Relaxed crystal structures

Mg5TeS4 (I4/mmm), relaxed in r2SCAN:
{"group": "I4/mmm", "cell": {"a": 3.827, "c": 26.679}, "sites": [["Mg", "2a", 0, 0, 0], ["Mg", "4e", 0, 0, 0.2011], ["Mg", "4e", 0, 0, 0.3908], ["Te", "2b", 0, 0, 0.5], ["S", "4e", 0, 0, 0.1054], ["S", "4e", 0, 0, 0.297]]}

Ca5SeS4 (I4/mmm), relaxed in r2SCAN:
{"group": "I4/mmm", "cell": {"a": 4.064, "c": 28.713}, "sites": [["Ca", "2a", 0, 0, 0], ["Ca", "4e", 0, 0, 0.2003], ["Ca", "4e", 0, 0, 0.3976], ["Se", "2b", 0, 0, 0.5], ["S", "4e", 0, 0, 0.1012], ["S", "4e", 0, 0, 0.2992]]}

Mg5Te4Se (I4/mmm), relaxed in r2SCAN:
{"group": "I4/mmm", "cell": {"a": 4.152, "c": 29.287}, "sites": [["Mg", "2a", 0, 0, 0], ["Mg", "4e", 0, 0, 0.2011], ["Mg", "4e", 0, 0, 0.4077], ["Se", "2b", 0, 0, 0.5], ["Te", "4e", 0, 0, 0.0977], ["Te", "4e", 0, 0, 0.3022]]}

Ca5TeS4 (I4/mmm), relaxed in r2SCAN:
{"group": "I4/mmm", "cell": {"a": 4.151, "c": 29.143}, "sites": [["Ca", "2a", 0, 0, 0], ["Ca", "4e", 0, 0, 0.2009], ["Ca", "4e", 0, 0, 0.3933], ["Te", "2b", 0, 0, 0.5], ["S", "4e", 0, 0, 0.1036], ["S", "4e", 0, 0, 0.2978]]}
